Relaxed structures from a DFT study of these cases:
- the reaction C5H4N* + H2 → pyridine + H* at a full inhibitor layer of pyridine (bound by pyridine → C5H4N* + ½ H2; 4.5 per nm²) on bare TiN(100)
- H2 adsorbed on a full inhibitor layer of pyridine (bound by pyridine → C5H4N* + ½ H2; 4.5 per nm²) on bare TiN(100)

They can include metastable forms and reference structures, such as a clean host or a free molecule. Learned potentials proposed many of the starting structures, and made any amorphous part.

A slab (C40H34N88Ti80), relaxed in r2SCAN+rVV10 with the first 80 atoms held:
242
Lattice="13.3585 0 0 0 13.3585 0 0 0 27.5" pbc="T T F"
N 0 0 6
N 6.679 0 6
Ti 4.676 0.668 6
Ti 11.355 0.668 6
N 2.672 1.336 6
N 9.351 1.336 6
Ti 0.668 2.004 6
Ti 7.347 2.004 6
N 5.343 2.672 6
N 12.023 2.672 6
Ti 3.34 3.34 6
Ti 10.019 3.34 6
N 1.336 4.008 6
N 8.015 4.008 6
Ti 6.011 4.676 6
Ti 12.691 4.676 6
N 4.008 5.343 6
N 10.687 5.343 6
Ti 2.004 6.011 6
Ti 8.683 6.011 6
N 0 6.679 6
N 6.679 6.679 6
Ti 4.676 7.347 6
Ti 11.355 7.347 6
N 2.672 8.015 6
N 9.351 8.015 6
Ti 0.668 8.683 6
Ti 7.347 8.683 6
N 5.343 9.351 6
N 12.023 9.351 6
Ti 3.34 10.019 6
Ti 10.019 10.019 6
N 1.336 10.687 6
N 8.015 10.687 6
Ti 6.011 11.355 6
Ti 12.691 11.355 6
N 4.008 12.023 6
N 10.687 12.023 6
Ti 2.004 12.691 6
Ti 8.683 12.691 6
Ti 0 0 8.112
Ti 6.679 0 8.112
N 4.676 0.668 8.112
N 11.355 0.668 8.112
Ti 2.672 1.336 8.112
Ti 9.351 1.336 8.112
N 0.668 2.004 8.112
N 7.347 2.004 8.112
Ti 5.343 2.672 8.112
Ti 12.023 2.672 8.112
N 3.34 3.34 8.112
N 10.019 3.34 8.112
Ti 1.336 4.008 8.112
Ti 8.015 4.008 8.112
N 6.011 4.676 8.112
N 12.691 4.676 8.112
Ti 4.008 5.343 8.112
Ti 10.687 5.343 8.112
N 2.004 6.011 8.112
N 8.683 6.011 8.112
Ti 0 6.679 8.112
Ti 6.679 6.679 8.112
N 4.676 7.347 8.112
N 11.355 7.347 8.112
Ti 2.672 8.015 8.112
Ti 9.351 8.015 8.112
N 0.668 8.683 8.112
N 7.347 8.683 8.112
Ti 5.343 9.351 8.112
Ti 12.023 9.351 8.112
N 3.34 10.019 8.112
N 10.019 10.019 8.112
Ti 1.336 10.687 8.112
Ti 8.015 10.687 8.112
N 6.011 11.355 8.112
N 12.691 11.355 8.112
Ti 4.008 12.023 8.112
Ti 10.687 12.023 8.112
N 2.004 12.691 8.112
N 8.683 12.691 8.112
Ti 4.673 0.654 10.237
Ti 11.371 0.675 10.221
N 9.348 1.337 10.248
Ti 7.328 2.004 10.228
N 12.028 2.682 10.243
Ti 10.023 3.352 10.229
N 8.021 4.015 10.242
Ti 6.021 4.668 10.233
Ti 12.714 4.672 10.228
N 4.002 5.328 10.234
N 10.69 5.357 10.25
Ti 1.986 6.001 10.238
Ti 8.659 6.037 10.225
N 0 6.683 10.242
N 6.673 6.675 10.241
Ti 4.679 7.328 10.239
Ti 11.367 7.372 10.246
N 2.675 8.007 10.246
Ti 0.673 8.677 10.229
Ti 7.361 8.685 10.238
Ti 3.318 10.022 10.231
Ti 10.012 10.037 10.241
N 1.331 10.686 10.24
Ti 12.687 11.349 10.236
Ti 6.027 11.374 10.245
N 4.007 12.016 10.246
N 10.683 12.033 10.243
Ti 1.993 12.697 10.247
Ti 8.672 12.669 10.235
N 6.681 0.003 10.254
N 2.671 1.324 10.265
Ti 0.667 1.995 10.251
N 5.335 2.665 10.251
Ti 3.331 3.312 10.265
N 1.34 3.994 10.259
N 9.358 8.027 10.254
N 5.34 9.352 10.255
N 12.02 9.356 10.258
N 8.013 10.683 10.261
N 13.356 13.357 10.258
N 4.687 0.661 12.236
Ti 9.357 1.355 12.233
Ti 10.694 5.368 12.234
N 0.672 8.678 12.219
Ti 5.333 9.341 12.241
N 12.675 11.374 12.229
N 11.336 0.729 12.258
N 0.68 1.957 12.32
N 7.389 2.042 12.266
Ti 8.03 4.03 12.349
N 5.986 4.641 12.281
N 12.686 4.726 12.273
Ti 4.001 5.327 12.26
N 2.019 5.965 12.28
N 8.716 6.041 12.28
N 7.305 8.652 12.276
N 10.047 10.041 12.325
N 1.965 12.656 12.31
Ti 6.698 0.019 12.431
Ti 5.34 2.66 12.366
Ti 12.005 2.707 12.405
N 3.334 3.313 12.44
N 10.023 3.361 12.412
Ti 1.335 3.967 12.379
Ti 0.02 6.692 12.425
Ti 6.665 6.661 12.401
N 4.674 7.341 12.395
N 11.36 7.355 12.432
Ti 2.68 8.004 12.353
Ti 9.348 8.033 12.369
Ti 12.028 9.366 12.386
N 3.34 10.01 12.41
Ti 1.343 10.678 12.411
Ti 7.995 10.675 12.442
N 6.013 11.346 12.422
Ti 4.016 11.999 12.351
Ti 10.662 12.034 12.403
N 8.679 12.705 12.409
Ti 13.32 13.355 12.394
Ti 2.682 1.288 12.466
N 5.757 2.058 14.436
C 12.682 3.183 14.444
N 7.763 4.739 14.42
H 3.659 5.406 14.396
H 4.415 5.487 14.394
N 2.086 7.608 14.405
N 8.931 8.629 14.442
N 12.703 9.776 14.416
C 0.59 10.333 14.43
N 3.782 12.598 14.397
C 11.269 12.563 14.426
C 3.138 0.444 14.513
C 6.495 0.9 14.456
N 0.614 3.656 14.464
C 6.998 5.883 14.451
C 0.827 7.063 14.457
C 8.236 9.816 14.482
N 12.522 13.115 14.465
H 4.772 11.001 15.245
H 8.851 3.303 15.419
H 9.754 7.016 15.435
H 3.788 8.267 15.364
H 11.025 9.195 15.444
H 4.885 3.621 15.459
C 8.247 4.198 15.54
C 2.802 7.832 15.51
C 12.02 9.595 15.548
C 4.249 11.93 15.457
C 13.035 0.182 15.621
H 0.675 0.595 15.577
C 5.493 2.728 15.561
C 1.225 3.919 15.621
H 2.249 4.276 15.56
C 9.216 7.953 15.56
H 9.548 12.06 15.582
C 10.533 12.508 15.61
C 7.059 0.525 15.68
H 10.983 2.727 15.663
C 12.004 3.092 15.662
C 6.624 6.365 15.708
C 0.3 6.803 15.724
C 7.771 10.237 15.733
C 1.143 10.652 15.67
H 2.128 11.09 15.707
H 7.709 13.019 15.708
C 2.955 0.921 15.816
H 12.657 6.388 15.8
H 5.995 7.249 15.763
H 7.157 11.129 15.787
H 2.462 1.875 15.959
C 12.346 0.117 16.821
C 5.971 2.335 16.798
C 7.966 4.709 16.798
C 2.324 7.541 16.775
C 8.864 8.406 16.821
C 12.529 9.911 16.792
C 4.077 12.38 16.752
C 11.057 12.966 16.812
C 3.399 0.222 16.93
C 6.803 1.226 16.851
C 12.63 3.386 16.868
C 0.603 3.776 16.852
C 7.097 5.788 16.882
C 1.034 7.033 16.879
C 8.1 9.562 16.904
C 0.45 10.443 16.853
H 2.936 7.737 17.647
H 4.465 11.808 17.586
H 12.817 0.48 17.726
H 5.723 2.912 17.68
H 8.38 4.234 17.678
H 9.146 7.835 17.696
H 11.923 9.752 17.676
H 10.475 12.909 17.728
H 7.24 0.907 17.792
H 12.095 3.288 17.807
H 1.147 4.004 17.76
H 6.817 6.195 17.848
H 0.899 10.709 17.805
H 3.241 0.622 17.926
H 0.608 6.816 17.853
H 7.762 9.931 17.868

A slab (C40H34N88Ti80), relaxed in r2SCAN+rVV10 with the first 80 atoms held:
242
Lattice="13.3585 0 0 0 13.3585 0 0 0 27.5" pbc="T T F"
N 0 0 6
N 6.679 0 6
Ti 4.676 0.668 6
Ti 11.355 0.668 6
N 2.672 1.336 6
N 9.351 1.336 6
Ti 0.668 2.004 6
Ti 7.347 2.004 6
N 5.343 2.672 6
N 12.023 2.672 6
Ti 3.34 3.34 6
Ti 10.019 3.34 6
N 1.336 4.008 6
N 8.015 4.008 6
Ti 6.011 4.676 6
Ti 12.691 4.676 6
N 4.008 5.343 6
N 10.687 5.343 6
Ti 2.004 6.011 6
Ti 8.683 6.011 6
N 0 6.679 6
N 6.679 6.679 6
Ti 4.676 7.347 6
Ti 11.355 7.347 6
N 2.672 8.015 6
N 9.351 8.015 6
Ti 0.668 8.683 6
Ti 7.347 8.683 6
N 5.343 9.351 6
N 12.023 9.351 6
Ti 3.34 10.019 6
Ti 10.019 10.019 6
N 1.336 10.687 6
N 8.015 10.687 6
Ti 6.011 11.355 6
Ti 12.691 11.355 6
N 4.008 12.023 6
N 10.687 12.023 6
Ti 2.004 12.691 6
Ti 8.683 12.691 6
Ti 0 0 8.112
Ti 6.679 0 8.112
N 4.676 0.668 8.112
N 11.355 0.668 8.112
Ti 2.672 1.336 8.112
Ti 9.351 1.336 8.112
N 0.668 2.004 8.112
N 7.347 2.004 8.112
Ti 5.343 2.672 8.112
Ti 12.023 2.672 8.112
N 3.34 3.34 8.112
N 10.019 3.34 8.112
Ti 1.336 4.008 8.112
Ti 8.015 4.008 8.112
N 6.011 4.676 8.112
N 12.691 4.676 8.112
Ti 4.008 5.343 8.112
Ti 10.687 5.343 8.112
N 2.004 6.011 8.112
N 8.683 6.011 8.112
Ti 0 6.679 8.112
Ti 6.679 6.679 8.112
N 4.676 7.347 8.112
N 11.355 7.347 8.112
Ti 2.672 8.015 8.112
Ti 9.351 8.015 8.112
N 0.668 8.683 8.112
N 7.347 8.683 8.112
Ti 5.343 9.351 8.112
Ti 12.023 9.351 8.112
N 3.34 10.019 8.112
N 10.019 10.019 8.112
Ti 1.336 10.687 8.112
Ti 8.015 10.687 8.112
N 6.011 11.355 8.112
N 12.691 11.355 8.112
Ti 4.008 12.023 8.112
Ti 10.687 12.023 8.112
N 2.004 12.691 8.112
N 8.683 12.691 8.112
Ti 4.678 0.653 10.239
Ti 11.372 0.674 10.221
N 9.349 1.336 10.247
Ti 7.329 2.004 10.225
N 5.335 2.665 10.243
N 12.028 2.681 10.244
Ti 3.326 3.299 10.248
Ti 10.022 3.351 10.23
N 8.023 4.015 10.239
Ti 6.03 4.664 10.22
Ti 12.712 4.669 10.226
N 4.003 5.331 10.249
N 10.689 5.358 10.248
Ti 1.976 6.006 10.224
Ti 8.66 6.039 10.223
N 6.673 6.676 10.242
N 13.356 6.684 10.239
Ti 4.685 7.353 10.239
Ti 11.369 7.373 10.243
Ti 0.675 8.682 10.23
N 5.341 9.356 10.239
Ti 3.33 10.016 10.248
Ti 10.01 10.036 10.24
N 1.334 10.686 10.241
Ti 12.686 11.349 10.233
N 10.682 12.034 10.241
Ti 8.668 12.672 10.237
N 6.68 -0.001 10.259
N 2.671 1.32 10.262
Ti 0.665 1.994 10.252
N 1.339 3.994 10.253
N 2.676 8.007 10.251
N 9.355 8.028 10.252
Ti 7.349 8.689 10.252
N 12.02 9.357 10.258
N 8.011 10.683 10.267
Ti 6.02 11.36 10.267
N 4.007 12.015 10.255
Ti 1.995 12.696 10.251
N 13.357 13.356 10.26
N 4.686 0.664 12.235
Ti 9.356 1.357 12.233
Ti 4 5.323 12.228
Ti 10.692 5.363 12.232
N 0.672 8.675 12.221
N 12.676 11.375 12.228
N 11.339 0.731 12.257
N 0.681 1.959 12.317
N 7.389 2.042 12.263
Ti 8.032 4.028 12.343
N 5.983 4.642 12.276
N 12.682 4.725 12.266
N 2.02 5.96 12.271
N 8.716 6.039 12.277
N 7.312 8.648 12.281
Ti 5.328 9.336 12.276
N 10.048 10.043 12.323
N 1.965 12.656 12.314
Ti 6.696 0.024 12.445
Ti 5.338 2.668 12.353
Ti 12.011 2.703 12.408
N 3.336 3.326 12.443
N 10.024 3.36 12.414
Ti 1.34 3.98 12.373
Ti 6.659 6.649 12.403
Ti 0.003 6.699 12.412
N 4.666 7.315 12.4
N 11.358 7.354 12.43
Ti 2.677 7.979 12.361
Ti 9.352 8.026 12.365
Ti 12.023 9.379 12.386
N 3.332 10.009 12.417
Ti 1.354 10.664 12.413
Ti 8.007 10.676 12.448
N 6.015 11.357 12.428
Ti 4.013 12.01 12.367
Ti 10.659 12.042 12.398
N 8.679 12.707 12.414
Ti 13.324 13.344 12.396
Ti 2.676 1.298 12.456
N 5.741 2.101 14.411
C 12.709 3.182 14.445
N 0.629 3.688 14.443
N 7.774 4.733 14.414
C 0.783 7.057 14.445
N 2.071 7.53 14.423
N 8.963 8.614 14.436
H 5.105 9.162 14.394
H 5.847 9.341 14.38
N 12.695 9.811 14.42
C 0.609 10.307 14.429
N 3.768 12.644 14.419
C 11.247 12.588 14.417
C 3.117 0.49 14.499
C 6.465 0.936 14.472
C 7 5.87 14.457
C 8.291 9.815 14.498
N 12.518 13.092 14.474
H 4.767 11.094 15.337
H 8.896 3.308 15.391
H 4.869 3.713 15.357
H 9.784 6.98 15.395
H 3.795 8.022 15.443
C 5.459 2.812 15.506
C 8.284 4.196 15.524
H 2.257 4.398 15.492
C 9.268 7.926 15.542
H 10.979 9.369 15.455
C 4.223 12.016 15.509
H 9.473 12.196 15.532
C 13.032 0.126 15.641
H 0.691 0.491 15.617
C 1.251 3.994 15.583
C 2.772 7.677 15.552
C 12.001 9.695 15.554
C 10.48 12.586 15.584
C 6.983 0.584 15.724
H 11.05 2.677 15.701
C 12.06 3.073 15.677
C 6.644 6.348 15.721
H 12.526 6.499 15.738
C 0.197 6.844 15.694
C 1.191 10.579 15.667
H 2.206 10.946 15.697
C 2.91 1.003 15.783
H 6.009 7.226 15.791
C 7.889 10.245 15.769
H 7.296 11.15 15.847
H 7.612 13.066 15.799
H 2.41 1.957 15.888
C 12.319 0.095 16.829
C 5.9 2.447 16.765
C 0.657 3.836 16.826
C 8.024 4.707 16.786
C 2.237 7.426 16.802
C 8.962 8.378 16.814
C 12.533 9.986 16.795
C 4.018 12.495 16.788
C 11.002 13.022 16.795
C 3.331 0.335 16.924
C 6.707 1.323 16.867
C 12.702 3.391 16.869
C 7.147 5.777 16.885
C 0.906 7.034 16.871
C 8.237 9.557 16.927
C 0.492 10.417 16.852
H 5.645 3.052 17.624
H 4.398 11.946 17.642
H 12.793 0.431 17.743
H 1.206 4.097 17.722
H 8.46 4.237 17.66
H 2.842 7.566 17.69
H 9.256 7.797 17.678
H 11.916 9.885 17.68
H 10.397 13.007 17.697
H 7.111 1.02 17.829
H 12.19 3.276 17.819
H 0.432 6.863 17.833
H 0.962 10.647 17.804
H 3.15 0.76 17.907
H 6.881 6.183 17.856
H 7.943 9.933 17.902

A slab (C40H32N88Ti80), relaxed in r2SCAN+rVV10 with the first 80 atoms held:
240
Lattice="13.3585 0 0 0 13.3585 0 0 0 27.5" pbc="T T F"
N 0 0 6
N 6.679 0 6
Ti 4.676 0.668 6
Ti 11.355 0.668 6
N 2.672 1.336 6
N 9.351 1.336 6
Ti 0.668 2.004 6
Ti 7.347 2.004 6
N 5.343 2.672 6
N 12.023 2.672 6
Ti 3.34 3.34 6
Ti 10.019 3.34 6
N 1.336 4.008 6
N 8.015 4.008 6
Ti 6.011 4.676 6
Ti 12.691 4.676 6
N 4.008 5.343 6
N 10.687 5.343 6
Ti 2.004 6.011 6
Ti 8.683 6.011 6
N 0 6.679 6
N 6.679 6.679 6
Ti 4.676 7.347 6
Ti 11.355 7.347 6
N 2.672 8.015 6
N 9.351 8.015 6
Ti 0.668 8.683 6
Ti 7.347 8.683 6
N 5.343 9.351 6
N 12.023 9.351 6
Ti 3.34 10.019 6
Ti 10.019 10.019 6
N 1.336 10.687 6
N 8.015 10.687 6
Ti 6.011 11.355 6
Ti 12.691 11.355 6
N 4.008 12.023 6
N 10.687 12.023 6
Ti 2.004 12.691 6
Ti 8.683 12.691 6
Ti 0 0 8.112
Ti 6.679 0 8.112
N 4.676 0.668 8.112
N 11.355 0.668 8.112
Ti 2.672 1.336 8.112
Ti 9.351 1.336 8.112
N 0.668 2.004 8.112
N 7.347 2.004 8.112
Ti 5.343 2.672 8.112
Ti 12.023 2.672 8.112
N 3.34 3.34 8.112
N 10.019 3.34 8.112
Ti 1.336 4.008 8.112
Ti 8.015 4.008 8.112
N 6.011 4.676 8.112
N 12.691 4.676 8.112
Ti 4.008 5.343 8.112
Ti 10.687 5.343 8.112
N 2.004 6.011 8.112
N 8.683 6.011 8.112
Ti 0 6.679 8.112
Ti 6.679 6.679 8.112
N 4.676 7.347 8.112
N 11.355 7.347 8.112
Ti 2.672 8.015 8.112
Ti 9.351 8.015 8.112
N 0.668 8.683 8.112
N 7.347 8.683 8.112
Ti 5.343 9.351 8.112
Ti 12.023 9.351 8.112
N 3.34 10.019 8.112
N 10.019 10.019 8.112
Ti 1.336 10.687 8.112
Ti 8.015 10.687 8.112
N 6.011 11.355 8.112
N 12.691 11.355 8.112
Ti 4.008 12.023 8.112
Ti 10.687 12.023 8.112
N 2.004 12.691 8.112
N 8.683 12.691 8.112
Ti 4.676 0.654 10.237
Ti 11.371 0.676 10.222
N 9.349 1.337 10.249
Ti 7.328 2.003 10.228
N 5.335 2.666 10.245
N 12.027 2.682 10.245
Ti 10.022 3.352 10.231
N 8.023 4.015 10.241
Ti 6.032 4.666 10.222
Ti 12.713 4.67 10.228
N 4.003 5.329 10.247
Ti 1.976 6.005 10.225
Ti 8.66 6.038 10.225
N 6.674 6.676 10.241
N 13.356 6.683 10.242
Ti 4.683 7.34 10.23
Ti 11.367 7.372 10.247
N 2.675 8.007 10.245
Ti 0.674 8.679 10.229
Ti 7.361 8.684 10.239
Ti 3.317 10.022 10.231
Ti 10.011 10.038 10.242
N 1.331 10.687 10.241
Ti 12.687 11.348 10.236
Ti 6.027 11.372 10.249
N 4.007 12.016 10.247
N 10.683 12.033 10.243
Ti 1.994 12.698 10.25
Ti 8.671 12.671 10.236
N 6.681 0.002 10.258
N 2.671 1.322 10.265
Ti 0.666 1.995 10.252
Ti 3.327 3.301 10.253
N 1.34 3.993 10.255
N 10.689 5.357 10.25
N 9.358 8.028 10.254
N 5.34 9.355 10.255
N 12.02 9.356 10.258
N 8.012 10.684 10.262
N 13.356 13.357 10.259
N 4.686 0.662 12.234
Ti 9.357 1.355 12.234
Ti 4 5.328 12.229
Ti 10.694 5.367 12.235
N 0.673 8.676 12.219
Ti 5.332 9.339 12.242
N 12.676 11.373 12.23
N 11.338 0.731 12.259
N 0.682 1.956 12.319
N 7.389 2.042 12.266
Ti 8.032 4.03 12.346
N 5.982 4.643 12.275
N 12.686 4.726 12.272
N 2.024 5.96 12.271
N 8.715 6.041 12.28
N 7.303 8.651 12.276
N 10.046 10.042 12.324
N 1.965 12.655 12.312
Ti 6.695 0.025 12.44
Ti 5.337 2.668 12.357
Ti 12.009 2.708 12.411
N 3.337 3.325 12.447
N 10.024 3.361 12.414
Ti 1.343 3.973 12.376
Ti 0.016 6.694 12.421
Ti 6.657 6.656 12.406
N 4.67 7.328 12.404
N 11.36 7.355 12.433
Ti 2.683 7.997 12.351
Ti 9.346 8.032 12.369
Ti 12.026 9.368 12.386
N 3.34 10.008 12.41
Ti 1.345 10.673 12.412
Ti 7.995 10.678 12.442
N 6.012 11.347 12.424
Ti 4.016 11.998 12.353
Ti 10.661 12.035 12.402
N 8.678 12.706 12.412
Ti 13.32 13.352 12.397
Ti 2.682 1.287 12.466
N 5.738 2.09 14.416
C 12.708 3.184 14.448
N 0.636 3.669 14.446
N 7.764 4.734 14.416
C 6.989 5.871 14.45
N 2.102 7.571 14.399
N 8.928 8.629 14.442
N 12.7 9.777 14.416
C 0.595 10.317 14.432
N 3.781 12.597 14.398
C 11.26 12.568 14.424
C 3.14 0.445 14.512
C 6.467 0.927 14.468
C 0.831 7.057 14.453
C 8.238 9.819 14.48
N 12.52 13.103 14.47
H 3.831 8.165 15.35
H 4.761 10.996 15.251
H 8.875 3.313 15.411
H 4.863 3.692 15.376
H 9.742 7.013 15.437
H 11.01 9.226 15.442
C 5.454 2.791 15.517
C 8.26 4.2 15.534
H 2.284 4.33 15.497
C 2.833 7.761 15.5
C 12.013 9.606 15.548
C 4.24 11.927 15.461
C 13.035 0.155 15.63
H 0.681 0.554 15.592
C 1.269 3.949 15.588
C 9.209 7.953 15.561
H 9.519 12.102 15.566
C 10.514 12.527 15.602
C 6.994 0.57 15.714
H 11.04 2.71 15.704
C 12.058 3.084 15.68
C 6.611 6.349 15.707
C 0.298 6.815 15.721
C 7.776 10.246 15.731
C 1.156 10.614 15.673
H 2.15 11.033 15.711
C 2.953 0.923 15.814
H 12.644 6.431 15.8
H 5.974 7.226 15.763
H 7.168 11.142 15.782
H 7.633 13.058 15.779
H 2.463 1.879 15.956
C 12.339 0.098 16.826
C 5.899 2.417 16.772
C 0.674 3.796 16.831
C 7.979 4.71 16.792
C 2.35 7.484 16.767
C 8.856 8.408 16.82
C 12.528 9.908 16.793
C 4.062 12.376 16.755
C 11.04 12.973 16.808
C 3.389 0.221 16.93
C 6.716 1.298 16.864
C 12.708 3.384 16.873
C 7.097 5.778 16.878
C 1.042 7.026 16.874
C 8.101 9.57 16.903
C 0.461 10.412 16.855
H 5.641 3.014 17.636
H 2.972 7.654 17.637
H 4.442 11.801 17.59
H 12.812 0.448 17.735
H 1.231 4.034 17.727
H 8.402 4.241 17.672
H 9.133 7.837 17.697
H 11.919 9.759 17.676
H 10.451 12.927 17.72
H 7.126 0.993 17.822
H 12.194 3.276 17.823
H 6.816 6.183 17.846
H 0.61 6.826 17.849
H 0.916 10.662 17.809
H 3.227 0.621 17.926
H 7.765 9.942 17.866

A slab (C35H29N87Ti80), relaxed in r2SCAN+rVV10 with the first 80 atoms held:
231
Lattice="13.3585 0 0 0 13.3585 0 0 0 27.5" pbc="T T F"
N 0 0 6
N 6.679 0 6
Ti 4.676 0.668 6
Ti 11.355 0.668 6
N 2.672 1.336 6
N 9.351 1.336 6
Ti 0.668 2.004 6
Ti 7.347 2.004 6
N 5.343 2.672 6
N 12.023 2.672 6
Ti 3.34 3.34 6
Ti 10.019 3.34 6
N 1.336 4.008 6
N 8.015 4.008 6
Ti 6.011 4.676 6
Ti 12.691 4.676 6
N 4.008 5.343 6
N 10.687 5.343 6
Ti 2.004 6.011 6
Ti 8.683 6.011 6
N 0 6.679 6
N 6.679 6.679 6
Ti 4.676 7.347 6
Ti 11.355 7.347 6
N 2.672 8.015 6
N 9.351 8.015 6
Ti 0.668 8.683 6
Ti 7.347 8.683 6
N 5.343 9.351 6
N 12.023 9.351 6
Ti 3.34 10.019 6
Ti 10.019 10.019 6
N 1.336 10.687 6
N 8.015 10.687 6
Ti 6.011 11.355 6
Ti 12.691 11.355 6
N 4.008 12.023 6
N 10.687 12.023 6
Ti 2.004 12.691 6
Ti 8.683 12.691 6
Ti 0 0 8.112
Ti 6.679 0 8.112
N 4.676 0.668 8.112
N 11.355 0.668 8.112
Ti 2.672 1.336 8.112
Ti 9.351 1.336 8.112
N 0.668 2.004 8.112
N 7.347 2.004 8.112
Ti 5.343 2.672 8.112
Ti 12.023 2.672 8.112
N 3.34 3.34 8.112
N 10.019 3.34 8.112
Ti 1.336 4.008 8.112
Ti 8.015 4.008 8.112
N 6.011 4.676 8.112
N 12.691 4.676 8.112
Ti 4.008 5.343 8.112
Ti 10.687 5.343 8.112
N 2.004 6.011 8.112
N 8.683 6.011 8.112
Ti 0 6.679 8.112
Ti 6.679 6.679 8.112
N 4.676 7.347 8.112
N 11.355 7.347 8.112
Ti 2.672 8.015 8.112
Ti 9.351 8.015 8.112
N 0.668 8.683 8.112
N 7.347 8.683 8.112
Ti 5.343 9.351 8.112
Ti 12.023 9.351 8.112
N 3.34 10.019 8.112
N 10.019 10.019 8.112
Ti 1.336 10.687 8.112
Ti 8.015 10.687 8.112
N 6.011 11.355 8.112
N 12.691 11.355 8.112
Ti 4.008 12.023 8.112
Ti 10.687 12.023 8.112
N 2.004 12.691 8.112
N 8.683 12.691 8.112
Ti 4.667 0.665 10.242
Ti 11.372 0.671 10.22
N 9.351 1.333 10.241
Ti 7.324 1.98 10.21
N 5.336 2.665 10.249
N 12.036 2.68 10.244
Ti 10.049 3.343 10.219
N 8.017 4.012 10.234
Ti 5.976 4.66 10.221
Ti 12.708 4.681 10.233
N 4.002 5.329 10.239
N 10.692 5.356 10.248
Ti 2.013 5.992 10.247
Ti 8.689 6.042 10.225
N 0.005 6.682 10.246
N 6.672 6.681 10.238
Ti 4.648 7.321 10.232
Ti 11.359 7.371 10.245
Ti 0.677 8.674 10.233
Ti 7.367 8.712 10.222
N 5.336 9.353 10.25
Ti 3.316 10.025 10.234
Ti 10.013 10.028 10.246
N 1.329 10.684 10.245
Ti 12.688 11.349 10.236
Ti 6.02 11.383 10.248
N 10.685 12.03 10.247
Ti 1.993 12.689 10.247
Ti 8.677 12.664 10.237
N 6.679 -0.001 10.256
N 2.671 1.328 10.265
Ti 0.669 1.995 10.252
Ti 3.34 3.333 10.257
N 1.338 3.996 10.264
N 2.67 8.008 10.251
N 9.355 8.028 10.251
N 12.021 9.354 10.256
N 8.013 10.69 10.26
N 4.004 12.02 10.25
N -0.001 13.357 10.257
N 4.692 0.667 12.241
Ti 9.357 1.349 12.225
N 7.397 2.039 12.235
Ti 8.028 4.019 12.208
Ti 10.682 5.366 12.24
Ti 6.67 6.669 12.222
N 0.67 8.676 12.22
N 7.298 8.658 12.25
Ti 5.333 9.352 12.231
N 12.676 11.369 12.232
N 11.336 0.728 12.259
N 0.682 1.96 12.318
N 12.682 4.729 12.272
N 2.024 5.961 12.279
N 10.043 10.038 12.338
N 1.963 12.66 12.317
Ti 6.685 0.015 12.432
Ti 13.333 -0.001 12.391
Ti 5.346 2.671 12.362
Ti 12.006 2.706 12.408
N 3.337 3.309 12.418
N 10.016 3.354 12.397
Ti 1.341 3.978 12.388
N 6.029 4.666 12.354
Ti 4.019 5.321 12.448
N 8.673 6.015 12.389
Ti 0.007 6.697 12.428
N 4.682 7.35 12.379
N 11.356 7.351 12.429
Ti 2.687 7.997 12.367
Ti 9.339 8.022 12.364
Ti 12.014 9.359 12.381
N 3.336 10.009 12.415
Ti 1.325 10.67 12.43
Ti 8.007 10.678 12.44
N 6.009 11.351 12.422
Ti 3.997 12.001 12.359
Ti 10.673 12.034 12.414
N 8.682 12.704 12.41
Ti 2.689 1.3 12.46
H 4.037 5.306 14.214
N 5.871 2.14 14.407
C 12.685 3.188 14.444
N 0.616 3.663 14.447
N 2.084 7.593 14.403
N 8.816 8.564 14.431
N 12.659 9.725 14.41
C 0.541 10.299 14.45
N 3.771 12.628 14.408
C 11.319 12.551 14.436
C 3.194 0.508 14.5
C 6.545 0.948 14.452
C 0.824 7.062 14.453
C 8.187 9.786 14.475
N 12.563 13.123 14.455
H 5.256 3.888 15.309
H 4.704 11.015 15.293
H 9.4 6.826 15.381
H 3.827 8.148 15.355
H 10.987 9.041 15.395
H 0.738 0.615 15.536
C 5.823 2.97 15.456
H 2.264 4.329 15.486
C 2.822 7.761 15.502
C 8.897 7.78 15.515
C 11.969 9.476 15.527
C 4.257 11.988 15.479
C 13.104 0.183 15.601
C 7.215 0.642 15.641
C 1.253 3.939 15.586
H 9.646 11.977 15.636
C 10.621 12.45 15.641
H 10.995 2.75 15.689
C 12.024 3.099 15.67
C 0.299 6.783 15.715
C 7.641 10.179 15.705
C 1.076 10.587 15.706
H 7.791 13.085 15.697
C 3.142 1.081 15.776
H 12.653 6.376 15.79
H 2.056 11.042 15.769
H 7.12 11.129 15.763
H 2.715 2.07 15.888
C 6.475 2.688 16.645
C 7.197 1.504 16.731
C 8.379 8.149 16.744
C 12.447 0.086 16.817
C 0.651 3.777 16.826
C 2.344 7.46 16.764
C 7.735 9.379 16.837
C 12.464 9.764 16.783
C 4.205 12.525 16.75
C 11.172 12.9 16.834
C 3.636 0.427 16.896
C 12.68 3.383 16.865
C 1.044 6.984 16.869
C 0.371 10.326 16.871
H 6.428 3.392 17.467
H 7.745 1.258 17.636
H 8.469 7.484 17.594
H 2.97 7.611 17.634
H 4.613 11.977 17.591
H 12.933 0.446 17.715
H 1.207 4.005 17.727
H 11.863 9.554 17.66
H 12.164 3.281 17.814
H 0.619 6.759 17.842
H 7.305 9.703 17.78
H 0.802 10.569 17.838
H 10.621 12.807 17.765
H 3.592 0.901 17.872
